Relaxed structures: P42/nmc ZrO2(001) on Pm-3m SrTiO3(100)

5 cells of ZrO2(001) on 4 of SrTiO3(100), with [2-10] along [010]; the film is strained by −2.9% and −2.9% in the plane and +1.5% along its normal. The learned potential PET-MAD placed the film on the substrate, for up to three pairs of terminations. DFT then relaxed up to 6 Å on each side of the interface, with the rest of the substrate held and the rest of the film rigid, and the same atoms of each slab alone.

The interface (130 O, 20 Sr, 20 Ti and 35 Zr atoms), relaxed in r2SCAN+rVV10:
205
Lattice="7.804 0 0 0 7.804 0 0 0 50.4" pbc="T T F"
O 1.948 1.948 6.54
O 5.85 1.948 6.54
O 1.948 5.85 6.54
O 5.85 5.85 6.54
Sr 0.004 0.002 6.748
Sr 3.906 0.002 6.748
Sr 0.004 3.904 6.748
Sr 3.906 3.904 6.748
Ti 1.952 1.952 8.44
Ti 5.854 1.952 8.44
Ti 1.952 5.854 8.44
Ti 5.854 5.854 8.44
O 3.901 1.949 8.486
O 7.803 1.949 8.486
O 1.95 3.9 8.485
O 5.852 3.9 8.485
O 3.901 5.851 8.486
O 7.803 5.851 8.486
O 1.95 7.802 8.485
O 5.852 7.802 8.485
Sr 0.002 0.001 10.493
Sr 3.904 0.001 10.493
O 1.95 1.949 10.451
O 5.852 1.949 10.451
Sr 0.002 3.903 10.493
Sr 3.904 3.903 10.493
O 1.95 5.851 10.451
O 5.852 5.851 10.451
O 1.951 0 12.386
O 5.853 0 12.386
O 0 1.951 12.386
Ti 1.951 1.951 12.386
O 3.902 1.951 12.386
Ti 5.853 1.951 12.386
O 1.951 3.902 12.386
O 5.853 3.902 12.386
O 0 5.853 12.386
Ti 1.951 5.853 12.386
O 3.902 5.853 12.386
Ti 5.853 5.853 12.386
Sr 0 0 14.337
Sr 3.902 0 14.337
O 1.951 1.951 14.337
O 5.853 1.951 14.337
Sr 0 3.902 14.337
Sr 3.902 3.902 14.337
O 1.951 5.853 14.337
O 5.853 5.853 14.337
O 1.951 0 16.288
O 5.853 0 16.288
O 0 1.951 16.288
Ti 1.951 1.951 16.288
O 3.902 1.951 16.288
Ti 5.853 1.951 16.288
O 1.951 3.902 16.288
O 5.853 3.902 16.288
O 0 5.853 16.288
Ti 1.951 5.853 16.288
O 3.902 5.853 16.288
Ti 5.853 5.853 16.288
Sr 0 0 18.239
Sr 3.902 0 18.239
O 1.951 1.951 18.239
O 5.853 1.951 18.239
Sr 0 3.902 18.239
Sr 3.902 3.902 18.239
O 1.951 5.853 18.239
O 5.853 5.853 18.239
O 3.915 1.972 20.123
O 3.894 5.815 20.057
O 5.851 7.793 20.096
O 1.957 0.003 20.161
O 0.003 1.936 20.227
Ti 1.967 1.95 20.167
Ti 5.838 1.939 20.189
O 1.923 3.91 20.162
Ti 1.995 5.866 20.209
Ti 5.838 5.889 20.185
O 5.875 3.889 20.275
O 7.784 5.869 20.319
Sr 0.074 3.85 22.043
Sr 3.867 3.877 22.043
Sr 0.057 0.075 22.093
O 2.099 1.964 22.088
Sr 3.85 0.059 22.206
O 5.755 1.713 22.17
O 2.192 5.897 22.156
O 5.491 6.029 22.152
O 5.837 3.913 23.6
O 7.74 5.925 23.61
O 2.022 3.942 23.783
O 1.955 0.077 23.914
O 0.014 1.98 23.894
Ti 5.992 5.852 23.963
Ti 1.894 1.856 24.061
Ti 5.913 2.17 24.066
Ti 1.776 5.678 24.104
O 4.003 2.106 24.458
O 5.534 7.578 24.512
O 3.157 5.995 25.329
O 5.78 5.306 25.807
O 0.824 4.958 25.944
O 2.021 2.088 25.988
O 6.081 2.576 25.996
O 7.614 7.668 26.05
Zr 4.038 2.44 26.602
Zr 5.838 7.18 26.685
Zr 7.106 4.164 26.973
Zr 2.385 5.606 27.107
Zr 0.848 1.028 27.205
O 4.436 0.701 27.371
O 3.233 3.954 27.763
O 1.643 7.234 28.118
O 0.102 2.627 28.166
O 6.431 5.678 28.157
O 5.476 3.224 28.491
O 3.959 6.316 28.509
O 6.969 0.253 28.552
O 2.455 1.724 28.629
O 0.952 4.899 28.624
Zr 3.256 0.124 29.569
Zr 1.741 3.305 29.624
Zr 4.872 4.864 29.563
Zr 0.092 6.475 29.639
Zr 6.432 1.864 29.675
O 4.816 0.996 30.547
O 3.29 4.139 30.639
O 0.179 2.578 30.746
O 6.361 5.663 30.722
O 1.695 7.269 30.693
O 7.163 0.232 31.189
O 2.499 1.801 31.232
O 5.628 3.318 31.183
O 0.917 4.938 31.212
O 4.044 6.488 31.191
Zr 0.93 1.01 32.262
Zr 4.052 2.571 32.262
Zr 7.173 4.132 32.262
Zr 2.491 5.692 32.262
Zr 5.613 7.253 32.262
O 4.833 1.011 33.331
O 0.151 2.571 33.331
O 3.273 4.132 33.331
O 6.394 5.693 33.331
O 1.712 7.254 33.331
O 7.176 0.23 33.833
O 2.493 1.791 33.833
O 5.615 3.352 33.833
O 0.933 4.912 33.833
O 4.054 6.473 33.833
Zr 3.272 0.23 34.901
Zr 6.393 1.791 34.901
Zr 1.711 3.351 34.901
Zr 4.832 4.912 34.901
Zr 0.15 6.473 34.901
O 4.833 1.009 35.972
O 0.151 2.57 35.972
O 3.273 4.131 35.972
O 6.394 5.692 35.972
O 1.712 7.253 35.972
O 7.174 0.229 36.472
O 2.491 1.79 36.472
O 5.613 3.351 36.472
O 0.93 4.912 36.472
O 4.052 6.473 36.472
Zr 0.93 1.01 37.541
Zr 4.052 2.571 37.541
Zr 7.173 4.132 37.541
Zr 2.491 5.692 37.541
Zr 5.613 7.253 37.541
O 4.834 1.011 38.586
O 0.152 2.572 38.586
O 3.273 4.133 38.586
O 6.395 5.693 38.586
O 1.713 7.254 38.586
O 7.175 0.229 39.156
O 2.492 1.79 39.156
O 5.614 3.351 39.156
O 0.931 4.912 39.156
O 4.053 6.473 39.156
Zr 3.265 0.227 40.196
Zr 6.386 1.788 40.196
Zr 1.704 3.349 40.196
Zr 4.826 4.909 40.196
Zr 0.143 6.47 40.196
O 4.83 1.001 41.211
O 0.148 2.562 41.211
O 3.269 4.123 41.211
O 6.391 5.683 41.211
O 1.709 7.244 41.211
O 7.172 0.22 41.893
O 2.49 1.781 41.893
O 5.611 3.342 41.893
O 0.929 4.903 41.893
O 4.051 6.463 41.893
Zr 0.929 1 42.881
Zr 4.051 2.561 42.881
Zr 7.172 4.122 42.881
Zr 2.49 5.682 42.881
Zr 5.611 7.243 42.881
O 4.832 1.002 43.876
O 0.149 2.562 43.876
O 3.271 4.123 43.876
O 6.393 5.684 43.876
O 1.71 7.245 43.876

The strained slab of P42/nmc ZrO2(001) alone (70 O and 35 Zr atoms), relaxed in r2SCAN+rVV10:
105
Lattice="7.804 0 0 0 7.804 0 0 0 32" pbc="T T F"
O 7.177 0.226 7.03
O 2.494 1.787 7.03
O 5.616 3.347 7.03
O 0.934 4.908 7.03
O 4.055 6.469 7.03
Zr 0.934 1.005 8.015
Zr 4.055 2.566 8.015
Zr 7.177 4.127 8.015
Zr 2.494 5.688 8.015
Zr 5.616 7.248 8.015
O 4.837 1.006 9.003
O 0.154 2.567 9.003
O 3.276 4.127 9.003
O 6.398 5.688 9.003
O 1.715 7.249 9.003
O 7.178 0.225 9.688
O 2.496 1.786 9.688
O 5.617 3.347 9.688
O 0.935 4.908 9.688
O 4.057 6.469 9.688
Zr 3.276 0.225 10.704
Zr 6.398 1.786 10.704
Zr 1.716 3.347 10.704
Zr 4.837 4.908 10.704
Zr 0.155 6.468 10.704
O 4.837 1.006 11.745
O 0.154 2.567 11.745
O 3.276 4.128 11.745
O 6.398 5.689 11.745
O 1.715 7.249 11.745
O 7.178 0.226 12.311
O 2.496 1.787 12.311
O 5.617 3.348 12.311
O 0.935 4.908 12.311
O 4.056 6.469 12.311
Zr 0.934 1.007 13.36
Zr 4.056 2.568 13.36
Zr 7.177 4.129 13.36
Zr 2.495 5.69 13.36
Zr 5.616 7.25 13.36
O 4.837 1.008 14.43
O 0.155 2.569 14.43
O 3.276 4.13 14.43
O 6.398 5.69 14.43
O 1.716 7.251 14.43
O 7.179 0.227 14.932
O 2.497 1.788 14.932
O 5.619 3.349 14.932
O 0.936 4.91 14.932
O 4.058 6.471 14.932
Zr 3.275 0.227 16
Zr 6.397 1.788 16
Zr 1.715 3.349 16
Zr 4.836 4.91 16
Zr 0.154 6.47 16
O 4.837 1.007 17.07
O 0.155 2.567 17.07
O 3.276 4.128 17.07
O 6.398 5.689 17.07
O 1.716 7.25 17.07
O 7.177 0.227 17.571
O 2.495 1.788 17.571
O 5.617 3.348 17.571
O 0.934 4.909 17.571
O 4.056 6.47 17.571
Zr 0.934 1.007 18.639
Zr 4.056 2.568 18.639
Zr 7.177 4.129 18.639
Zr 2.495 5.69 18.639
Zr 5.616 7.25 18.639
O 4.838 1.008 19.684
O 0.156 2.569 19.684
O 3.277 4.13 19.684
O 6.399 5.691 19.684
O 1.716 7.252 19.684
O 7.178 0.227 20.254
O 2.496 1.788 20.254
O 5.617 3.348 20.254
O 0.935 4.909 20.254
O 4.057 6.47 20.254
Zr 3.268 0.224 21.295
Zr 6.39 1.785 21.295
Zr 1.708 3.346 21.295
Zr 4.829 4.907 21.295
Zr 0.147 6.467 21.295
O 4.834 0.998 22.309
O 0.151 2.559 22.309
O 3.273 4.12 22.309
O 6.395 5.681 22.309
O 1.712 7.242 22.309
O 7.176 0.218 22.991
O 2.493 1.778 22.991
O 5.615 3.339 22.991
O 0.933 4.9 22.991
O 4.054 6.461 22.991
Zr 0.933 0.997 23.98
Zr 4.054 2.558 23.98
Zr 7.176 4.119 23.98
Zr 2.493 5.68 23.98
Zr 5.615 7.24 23.98
O 4.835 0.999 24.974
O 0.153 2.56 24.974
O 3.275 4.121 24.974
O 6.396 5.681 24.974
O 1.714 7.242 24.974

The interface (130 O, 20 Sr, 20 Ti and 35 Zr atoms), relaxed in r2SCAN+rVV10:
205
Lattice="7.804 0 0 0 7.804 0 0 0 51.2" pbc="T T F"
O 1.989 0.035 6.641
O 5.891 0.035 6.641
O 0.046 1.979 6.647
O 3.948 1.979 6.647
O 1.989 3.937 6.641
O 5.891 3.937 6.641
O 0.046 5.881 6.647
O 3.948 5.881 6.647
Ti 1.89 1.905 6.734
Ti 5.792 1.905 6.734
Ti 1.89 5.806 6.734
Ti 5.792 5.806 6.734
Sr 3.867 3.886 8.475
Sr 7.769 3.886 8.475
Sr 3.867 7.787 8.475
Sr 7.769 7.787 8.475
O 1.97 1.957 8.575
O 5.872 1.957 8.575
O 1.97 5.859 8.575
O 5.872 5.859 8.575
O 1.979 0.001 10.526
O 5.881 0.001 10.526
Ti 1.908 1.948 10.543
Ti 5.81 1.948 10.543
O 0.022 1.952 10.525
O 3.924 1.952 10.525
O 1.979 3.902 10.526
O 5.881 3.902 10.526
Ti 1.908 5.85 10.543
Ti 5.81 5.85 10.543
O 0.022 5.854 10.525
O 3.924 5.854 10.525
Sr 0 0 12.465
Sr 3.902 0 12.465
O 1.951 1.951 12.465
O 5.853 1.951 12.465
Sr 0 3.902 12.465
Sr 3.902 3.902 12.465
O 1.951 5.853 12.465
O 5.853 5.853 12.465
O 1.951 0 14.416
O 5.853 0 14.416
O 0 1.951 14.416
Ti 1.951 1.951 14.416
O 3.902 1.951 14.416
Ti 5.853 1.951 14.416
O 1.951 3.902 14.416
O 5.853 3.902 14.416
O 0 5.853 14.416
Ti 1.951 5.853 14.416
O 3.902 5.853 14.416
Ti 5.853 5.853 14.416
Sr 0 0 16.367
Sr 3.902 0 16.367
O 1.951 1.951 16.367
O 5.853 1.951 16.367
Sr 0 3.902 16.367
Sr 3.902 3.902 16.367
O 1.951 5.853 16.367
O 5.853 5.853 16.367
O 1.951 0 18.318
O 5.853 0 18.318
O 0 1.951 18.318
Ti 1.951 1.951 18.318
O 3.902 1.951 18.318
Ti 5.853 1.951 18.318
O 1.951 3.902 18.318
O 5.853 3.902 18.318
O 0 5.853 18.318
Ti 1.951 5.853 18.318
O 3.902 5.853 18.318
Ti 5.853 5.853 18.318
Sr 0.049 0.057 20.236
Sr 3.856 0.053 20.246
O 1.976 1.931 20.234
O 5.864 1.926 20.268
Sr 0.041 3.838 20.257
Sr 3.864 3.832 20.253
O 1.904 5.859 20.258
O 5.892 5.956 20.286
Ti 5.84 5.859 22.075
O 0.015 1.949 22.183
O 3.933 1.911 22.214
O 1.959 3.893 22.151
O 5.821 3.987 22.227
O 3.926 5.903 22.241
O 1.912 7.788 22.222
Ti 1.966 1.934 22.288
Ti 1.942 5.836 22.294
Ti 5.875 1.945 22.371
O 7.732 5.853 22.4
O 5.88 7.768 22.523
Sr 3.855 3.885 24.037
Sr 0.097 0.004 24.107
O 1.991 1.956 24.119
Sr 0.131 3.862 24.138
O 1.957 5.776 24.119
Sr 3.808 7.738 24.137
O 5.99 2.216 24.157
O 5.093 5.797 25.123
O 7.42 5.822 26.323
O 5.413 0.913 26.496
O 0.547 2.807 26.464
O 3.781 3.911 26.514
O 2.319 7.597 26.451
Zr 5.449 5.226 26.926
Zr 6.838 1.99 27.505
Zr 3.864 0.356 27.614
Zr 2.196 3.441 27.555
Zr 0.843 6.702 27.562
O 6.059 3.625 28.275
O 4.618 6.457 28.331
O 7.772 0.466 28.474
O 1.527 5.081 28.493
O 2.963 1.889 28.562
O 5.371 1.159 29.126
O 0.625 2.756 29.145
O 7.061 5.947 29.09
O 3.648 4.171 29.209
O 2.319 7.402 29.175
Zr 7.724 4.367 30.121
Zr 1.502 1.209 30.175
Zr 4.605 2.754 30.158
Zr 3.072 5.798 30.165
Zr 6.222 7.412 30.159
O 7.748 0.394 31.209
O 3.071 1.962 31.235
O 6.184 3.54 31.159
O 1.484 5.079 31.218
O 4.634 6.647 31.159
O 6.958 5.875 31.744
O 5.414 1.185 31.764
O 0.731 2.725 31.761
O 3.849 4.317 31.774
O 2.285 7.427 31.774
Zr 3.848 0.402 32.812
Zr 6.97 1.963 32.812
Zr 2.287 3.524 32.812
Zr 5.409 5.085 32.812
Zr 0.726 6.646 32.812
O 7.751 0.403 33.882
O 3.069 1.964 33.882
O 6.19 3.525 33.882
O 1.508 5.085 33.882
O 4.63 6.646 33.882
O 5.411 1.183 34.383
O 0.729 2.744 34.383
O 3.85 4.305 34.383
O 6.972 5.865 34.383
O 2.289 7.426 34.383
Zr 1.507 1.183 35.452
Zr 4.628 2.744 35.452
Zr 7.75 4.304 35.452
Zr 3.068 5.865 35.452
Zr 6.189 7.426 35.452
O 7.751 0.402 36.522
O 3.069 1.962 36.522
O 6.19 3.523 36.522
O 1.508 5.084 36.522
O 4.63 6.645 36.522
O 5.409 1.183 37.022
O 0.727 2.743 37.022
O 3.848 4.304 37.022
O 6.97 5.865 37.022
O 2.287 7.426 37.022
Zr 3.848 0.402 38.091
Zr 6.97 1.963 38.091
Zr 2.287 3.524 38.091
Zr 5.409 5.085 38.091
Zr 0.726 6.646 38.091
O 7.752 0.403 39.136
O 3.07 1.964 39.136
O 6.191 3.525 39.136
O 1.509 5.086 39.136
O 4.63 6.646 39.136
O 5.41 1.183 39.706
O 0.728 2.743 39.706
O 3.849 4.304 39.706
O 6.971 5.865 39.706
O 2.288 7.426 39.706
Zr 1.5 1.18 40.746
Zr 4.622 2.741 40.746
Zr 7.743 4.302 40.746
Zr 3.061 5.862 40.746
Zr 6.182 7.423 40.746
O 7.748 0.393 41.761
O 3.066 1.954 41.761
O 6.187 3.515 41.761
O 1.505 5.076 41.761
O 4.626 6.636 41.761
O 5.407 1.173 42.443
O 0.725 2.734 42.443
O 3.846 4.295 42.443
O 6.968 5.856 42.443
O 2.286 7.417 42.443
Zr 3.847 0.392 43.431
Zr 6.968 1.953 43.431
Zr 2.286 3.514 43.431
Zr 5.407 5.075 43.431
Zr 0.725 6.636 43.431
O 7.749 0.394 44.426
O 3.067 1.955 44.426
O 6.189 3.516 44.426
O 1.506 5.076 44.426
O 4.628 6.637 44.426
